Relaxed structures from a DFT study of the aqueous cleavage of the Si-N bond of Si(OH)3-N(SiH3)2 (a cluster model of silicon nitride) by OH⁻ with N(CH3)4⁺; 3 further explicit waters, its parts already together

They can include metastable forms and fragments. Learned potentials proposed many of the starting structures.

The reactants' complex (4 C, 28 H, 2 N, 7 O and 3 Si atoms, singlet), relaxed in B3LYP-D4 in a continuum of water:
44
pbc="F F F"
O 2.005 -1.029 -0.517
Si 0.389 -1.275 -0.771
O -0.548 -0.886 0.456
O 0.148 -0.384 -2.144
N 0.103 -2.969 -1.124
Si 0.916 -3.808 -2.403
Si -1.067 -3.794 -0.144
O -2.895 0.125 0.042
C 1.753 2.583 0.18
N 0.376 3.068 0.519
C -0.526 2.88 -0.665
C 0.43 4.52 0.881
C -0.156 2.278 1.679
O 0.243 -1.284 2.889
O 2.776 -1.757 2.02
O -2.524 0.041 -2.646
H 2.343 -1.319 0.365
H -3.541 -0.519 0.366
H -0.796 -0.263 -2.407
H -0.037 -4.318 -3.426
H 1.676 -4.983 -1.897
H 1.867 -2.887 -3.07
H -2.431 -3.216 -0.248
H -0.693 -3.855 1.291
H -1.137 -5.195 -0.647
H -1.985 -0.286 0.236
H 1.7 1.514 -0.054
H 2.403 2.75 1.047
H 2.119 3.147 -0.686
H -1.533 3.213 -0.39
H -0.533 1.818 -0.931
H -0.137 3.479 -1.496
H 0.834 5.078 0.027
H -0.586 4.86 1.112
H 1.081 4.637 1.756
H 0.522 2.411 2.529
H -1.155 2.657 1.924
H -0.208 1.225 1.381
H -0.187 -2.095 3.197
H -0.103 -1.141 1.943
H 1.879 -1.644 2.434
H 2.973 -2.702 2.096
H -2.978 -0.732 -3.014
H -2.78 0.06 -1.686

The products' complex (4 C, 28 H, 2 N, 7 O and 3 Si atoms, singlet), relaxed in B3LYP-D4 in a continuum of water:
44
pbc="F F F"
O 2.979 1.837 -2.357
Si 1.614 1.135 -1.707
O 1.73 1.192 -0.127
O 1.505 -0.398 -2.348
N 1.727 -1.237 1.342
Si 1.067 -1.137 2.925
Si 2.441 -2.563 0.516
O 4.068 1.464 1.091
C -1.817 0.191 0.627
N -2.346 -0.806 -0.358
C -3.646 -1.36 0.138
C -1.354 -1.919 -0.519
C -2.558 -0.136 -1.682
O 0.424 2.839 1.404
O -1.205 3.451 -0.676
O 0.273 1.856 -2.331
H 3.042 1.856 -3.323
H 1.655 -0.362 0.781
H 2.317 -0.924 -2.35
H 1.976 -1.764 3.922
H 0.867 0.294 3.265
H -0.25 -1.822 3.068
H 3.017 -3.504 1.512
H 1.486 -3.343 -0.32
H 3.515 -2.077 -0.39
H 3.2 1.382 0.599
H -1.723 -0.303 1.601
H -0.84 0.542 0.281
H -2.523 1.026 0.692
H -3.469 -1.856 1.1
H -4.024 -2.078 -0.599
H -4.353 -0.53 0.261
H -1.187 -2.381 0.461
H -0.42 -1.497 -0.904
H -1.764 -2.651 -1.224
H -1.601 0.278 -2.019
H -3.294 0.666 -1.551
H -2.929 -0.883 -2.394
H 0.939 2.182 0.831
H -0.711 3.266 0.166
H 4.453 2.295 0.777
H -2.069 3.029 -0.558
H 0.047 2.308 2.12
H -0.261 2.443 -1.74

An intermediate (4 C, 28 H, 2 N, 7 O and 3 Si atoms, singlet), relaxed in B3LYP-D4 in a continuum of water:
44
pbc="F F F"
O -3.064 0.262 -1.131
Si -2.371 -0.512 0.34
O -1.537 0.927 0.658
O -3.919 -0.813 0.974
N -1.534 -1.74 -0.627
Si -1.285 -1.479 -2.321
Si -0.965 -3.163 0.188
O -0.747 1.86 3.116
C 1.664 1.648 -1.348
N 2.411 0.861 -0.313
C 1.807 -0.505 -0.194
C 2.319 1.562 1.009
C 3.848 0.741 -0.718
O 0.478 -0.71 3.293
O -2.027 2.611 -1.782
O -1.694 -1.215 1.825
H -3.78 -0.211 -1.576
H -1.603 1.608 -0.033
H -4.645 -0.468 0.437
H -2.504 -1.646 -3.158
H -0.31 -2.496 -2.804
H -0.686 -0.158 -2.628
H -0.622 -4.158 -0.873
H -1.994 -3.827 1.027
H 0.278 -2.995 0.981
H -1.088 1.593 2.229
H 2.112 2.647 -1.415
H 0.614 1.716 -1.043
H 1.746 1.126 -2.308
H 0.756 -0.397 0.093
H 2.357 -1.063 0.571
H 1.887 -1.008 -1.165
H 1.263 1.645 1.286
H 2.77 2.556 0.908
H 2.862 0.969 1.754
H 4.273 1.749 -0.8
H 3.895 0.226 -1.685
H 4.378 0.164 0.049
H 1.263 -0.728 2.726
H -2.485 1.732 -1.715
H -0.216 1.077 3.367
H -1.248 2.443 -2.333
H -0.285 -0.926 2.687
H -2.371 -1.503 2.452
